Relaxed surfaces of SrLa3Ga5Si (Amm2)

Miller indices refer to the conventional cell with roughly a = 4.2 Å, b = 4.5 Å, c = 26.5 Å. A slab's termination, or an adsorbate's site, needn't be the most stable one. Unless it was free, the lattice is the bulk crystal's, which may come from another functional.

A (001) slab (5 Ga, 3 La, 1 Si and 1 Sr atoms), relaxed in r2SCAN with the first 4 atoms held:
10
Lattice="4.2393 0 0 0 4.5603 0 0 0 26.312" pbc="T T F"
La 2.12 0 11.242
Ga 0 2.28 12.536
Ga 2.12 2.28 13.761
La 0 0 15.056
La 0 0 7.866
Ga 2.12 2.28 8.629
Ga 0 2.28 10.051
Ga 2.12 2.28 16.216
Si 0 2.28 17.551
Sr 2.12 0 18.493

A (113) slab (20 Ga, 12 La, 4 Si and 4 Sr atoms), relaxed in r2SCAN with the first 20 atoms held:
40
Lattice="6.2264 0 0 1.2163 14.0396 0 0 0 25.8614" pbc="T T F"
Si 2.124 1.585 10.749
Ga 1.897 11.516 10.95
Sr 5.237 2.454 11.054
Ga 6.68 7.505 11.185
La 5.01 12.737 11.379
La 3.567 8.624 11.579
Ga 1.897 13.832 11.764
La 2.124 4.881 11.908
Ga 6.68 9.845 12.008
Ga 5.237 5.663 12.183
Si 5.464 0.555 13.678
Ga 5.237 10.486 13.879
Sr 2.351 1.424 13.984
Ga 3.794 6.475 14.114
La 2.124 11.707 14.308
La 0.681 7.594 14.508
Ga 5.237 12.802 14.693
La 5.464 3.851 14.837
Ga 3.794 8.815 14.937
Ga 2.351 4.633 15.112
Sr 1.945 3.449 7.924
Si 5.093 2.667 8.01
Ga 5.145 12.459 8.18
Ga 3.594 8.462 8.397
La 1.694 13.847 8.484
La 6.536 9.691 8.684
Ga 3.639 0.826 8.829
La 5.048 5.81 8.931
Ga 3.451 10.872 9.094
Ga 1.995 6.683 9.283
Si 3.78 13.528 16.623
Ga 2.281 9.443 16.813
Sr 5.635 0.42 17.038
Ga 0.828 5.464 17.094
La 5.412 10.653 17.199
La 3.937 6.569 17.406
Ga 2.199 11.82 17.49
La 2.457 2.872 17.747
Ga 6.78 7.863 17.7
Ga 5.429 3.646 17.865

A (111) slab (20 Ga, 12 La, 4 Si and 4 Sr atoms), relaxed in r2SCAN with the first 14 atoms held:
40
Lattice="6.2264 0 0 -1.67 13.3353 0 0 0 27.3802" pbc="T T F"
Ga 0.454 9.347 12.014
La 3.567 10.526 12.152
Ga 0.454 11.811 12.303
Si 2.124 3.477 12.889
Sr 5.237 4.391 12.996
La 2.124 6.946 13.296
Ga 5.237 7.77 13.393
Ga -0.989 12.847 13.988
La 3.794 0.797 14.138
Ga 0.681 1.951 14.274
Ga 3.794 8.985 15.098
La 0.681 10.164 15.236
Ga 3.794 11.449 15.387
Si 5.464 3.115 15.973
Ga 0.597 0.143 8.029
La 3.473 1.461 8.079
Ga 0.395 2.576 8.278
Ga 3.567 9.643 9.081
La 0.297 10.906 9.1
Ga 3.423 12.125 9.219
Si 5.007 3.787 9.764
Sr 1.929 4.8 9.772
La 5.044 7.26 10.187
Ga 1.994 8.119 10.369
Ga 1.901 13.2 10.891
La 0.44 1.131 11.153
Ga 3.563 2.328 11.199
Sr 2.329 4.097 16.006
La -0.781 6.541 16.355
Ga 2.346 7.456 16.504
Ga 2.316 12.489 17.116
La 0.952 0.49 17.251
Ga 3.949 1.657 17.333
Ga 0.82 8.634 18.225
La 3.963 9.771 18.314
Ga 0.575 11.116 18.29
Si 2.553 3.023 18.87
Sr 5.674 3.574 19.342
Ga -0.742 6.974 19.344
La 2.487 6.121 19.387

A (115) slab (20 Ga, 12 La, 4 Si and 4 Sr atoms), relaxed in r2SCAN with the first 18 atoms held:
40
Lattice="6.2264 0 0 -2.1238 15.3517 0 0 0 25.4525" pbc="T T F"
La 5.01 4.464 10.708
Ga -1.443 11.159 11.033
Ga 1.897 5.179 11.127
La 0.227 8.201 11.099
Si 0 15.232 11.62
La 1.67 12.276 11.688
Ga 3.34 9.317 11.753
Sr 5.237 0.674 12.086
Ga -1.443 13.278 12.275
Ga 0.454 5.607 13.178
La 2.124 2.894 13.387
Ga 1.897 9.589 13.712
Ga 5.237 3.609 13.806
La 3.567 6.631 13.778
Si 3.34 13.662 14.299
Ga 0.454 7.747 14.432
La -1.216 10.707 14.367
Sr 0.227 14.456 14.765
La 1.693 6.157 8.028
Ga 0.221 8.729 7.962
Ga 4.891 6.798 8.504
La 3.185 9.825 8.466
Ga 1.813 12.635 8.487
Ga 0.114 10.933 9.1
La -1.647 13.921 9.053
Si 5.097 1.456 9.156
Sr 1.937 2.183 9.297
Ga 1.532 14.846 9.606
Ga 3.292 7.229 10.448
Ga 1.923 11.697 14.949
Ga 3.673 4.062 15.901
La 5.318 1.435 15.978
Ga 2.052 2.108 16.303
La 0.58 5.074 16.441
Ga -1.084 7.98 16.375
Si 0.48 11.947 16.936
Ga 3.416 6.277 16.972
La 2.086 9.12 17.007
Ga -1.127 10.175 17.505
Sr 3.6 12.873 17.493
